Relaxed structures: P-6m2 WC(10-10) on Fm-3m LiH(100)

5 cells of WC(10-10) on 5 of LiH(100), with [2-42-3] along [01-3]; the film is strained by −0.4% and −2.9% in the plane and +1.0% along its normal. The learned potential PET-MAD placed the film on the substrate, for up to three pairs of terminations. DFT then relaxed up to 6 Å on each side of the interface, with the rest of the substrate held and the rest of the film rigid, and the same atoms of each slab alone.

The interface (25 C, 45 H, 45 Li and 25 W atoms), relaxed in r2SCAN+rVV10:
140
Lattice="2.822 5.6441 0 -5.6441 2.822 0 0 0 43.2" pbc="T T F"
H -1.411 1.412 7.015
H -4.233 4.234 7.015
H -1.411 4.234 7.015
H 1.411 4.234 7.015
H -1.411 7.056 7.015
Li -2.823 2.821 7.078
Li -0.001 2.821 7.078
Li -2.823 5.643 7.078
Li -0.001 5.643 7.078
Li 2.821 5.643 7.078
Li -1.413 1.412 8.998
H -5.643 2.823 9.001
H -2.821 2.823 9.001
H 0.001 2.823 9.001
Li -4.235 4.234 8.998
Li -1.413 4.234 8.998
Li 1.409 4.234 8.998
H -2.821 5.645 9.001
H 0.001 5.645 9.001
Li -1.413 7.056 8.998
Li 0 0 10.98
H -1.411 1.411 10.98
Li -2.822 2.822 10.98
Li 0 2.822 10.98
H -4.233 4.233 10.98
H -1.411 4.233 10.98
H 1.411 4.233 10.98
Li -2.822 5.644 10.98
Li 0 5.644 10.98
H -1.411 7.055 10.98
H 0 0 12.975
Li -1.411 1.411 12.975
H -2.822 2.822 12.975
H 0 2.822 12.975
Li -4.233 4.233 12.975
Li -1.411 4.233 12.975
Li 1.411 4.233 12.975
H -2.822 5.644 12.975
H 0 5.644 12.975
Li -1.411 7.055 12.975
Li 0 0 14.971
H -1.411 1.411 14.971
Li -2.822 2.822 14.971
Li 0 2.822 14.971
H -4.233 4.233 14.971
H -1.411 4.233 14.971
H 1.411 4.233 14.971
Li -2.822 5.644 14.971
Li 0 5.644 14.971
H -1.411 7.055 14.971
H 0 0 16.966
Li -1.411 1.411 16.966
H -2.822 2.822 16.966
H 0 2.822 16.966
Li -4.233 4.233 16.966
Li -1.411 4.233 16.966
Li 1.411 4.233 16.966
H -2.822 5.644 16.966
H 0 5.644 16.966
Li -1.411 7.055 16.966
Li -0.013 0.015 18.947
Li -2.807 2.835 18.947
Li -2.838 5.631 18.947
Li 0.013 5.629 18.947
H -1.411 7.055 18.928
H -1.413 1.412 18.956
Li 0 2.822 18.98
H -4.235 4.231 18.955
H -1.41 4.235 18.955
H 1.412 4.232 18.956
Li -1.411 7.055 20.784
Li -1.471 1.412 20.976
H -2.844 2.796 20.956
H 0 2.822 20.984
Li -4.235 4.17 20.975
Li 1.47 4.231 20.976
Li -1.411 4.296 20.975
H -2.802 5.67 20.955
H -0.023 5.669 20.958
H -2.8 8.44 20.957
H -1.54 1.421 22.882
Li 0 2.821 22.93
H -4.239 4.085 22.868
H 1.538 4.223 22.883
H -1.407 4.38 22.868
Li -0.146 0.214 23.182
Li -2.6 2.973 23.181
Li 0.143 5.43 23.18
Li -3.047 5.492 23.183
H -1.417 7.055 24.217
C -1.418 7.055 25.326
C -0.271 0.827 25.486
C -1.988 3.09 25.467
C 0.257 4.817 25.485
C -3.67 5.375 25.467
W -0.007 2.822 26.157
W -3.953 3.406 26.157
W 2.234 4.522 26.156
W -1.705 5.06 26.158
W 0.574 6.766 26.156
C -3.114 2.255 27.836
C -2.543 6.211 27.836
C 0.841 1.692 27.857
C -0.855 3.951 27.857
C 1.404 5.644 27.859
W -1.137 1.976 28.704
W 1.123 3.668 28.704
W -2.829 4.233 28.701
W -0.57 5.928 28.7
W -2.265 8.182 28.7
C -0.288 0.846 30.388
C -1.981 3.104 30.388
C 0.276 4.797 30.388
C -3.675 5.362 30.388
C -1.417 7.055 30.388
W -0.009 2.822 31.244
W -3.96 3.387 31.244
W 2.249 4.516 31.244
W -1.702 5.08 31.244
W 0.556 6.773 31.244
C 0.837 1.693 32.928
C -3.114 2.257 32.928
C -0.856 3.95 32.928
C 1.402 5.643 32.928
C -2.549 6.208 32.928
W -1.138 1.976 33.795
W 1.119 3.669 33.795
W -2.831 4.233 33.795
W -0.574 5.927 33.795
W -2.267 8.184 33.795
C -0.293 0.845 35.498
C -1.986 3.102 35.498
C 0.271 4.795 35.498
C -3.679 5.36 35.498
C -1.422 7.053 35.498
W -0.01 2.821 36.26
W -3.961 3.386 36.26
W 2.248 4.515 36.26
W -1.703 5.079 36.26
W 0.555 6.772 36.26

The strained slab of P-6m2 WC(10-10) alone (25 C and 25 W atoms), relaxed in r2SCAN+rVV10:
50
Lattice="2.822 5.6441 0 -5.6441 2.822 0 0 0 24" pbc="T T F"
C -0.294 0.846 6.627
C -1.987 3.103 6.627
C 0.27 4.797 6.627
C -3.681 5.361 6.627
C -1.423 7.054 6.627
W -0.012 2.821 7.259
W -3.963 3.386 7.259
W 2.245 4.515 7.259
W -1.705 5.079 7.259
W 0.552 6.772 7.259
C 0.835 1.692 8.975
C -3.116 2.257 8.975
C -0.859 3.95 8.975
C 1.399 5.643 8.975
C -2.552 6.207 8.975
W -1.141 1.975 9.819
W 1.117 3.668 9.819
W -2.834 4.232 9.819
W -0.576 5.925 9.819
W -2.27 8.183 9.819
C -0.293 0.845 11.505
C -1.986 3.103 11.505
C 0.271 4.796 11.505
C -3.68 5.361 11.505
C -1.422 7.054 11.505
W -0.014 2.821 12.361
W -3.965 3.386 12.361
W 2.244 4.515 12.361
W -1.707 5.079 12.361
W 0.551 6.772 12.361
C 0.832 1.692 14.045
C -3.119 2.256 14.045
C -0.861 3.949 14.045
C 1.397 5.643 14.045
C -2.554 6.207 14.045
W -1.143 1.975 14.911
W 1.114 3.668 14.911
W -2.837 4.233 14.911
W -0.579 5.926 14.911
W -2.272 8.183 14.911
C -0.298 0.844 16.614
C -1.991 3.101 16.614
C 0.266 4.795 16.614
C -3.685 5.359 16.614
C -1.427 7.052 16.614
W -0.015 2.821 17.377
W -3.966 3.385 17.377
W 2.243 4.514 17.377
W -1.708 5.078 17.377
W 0.55 6.772 17.377
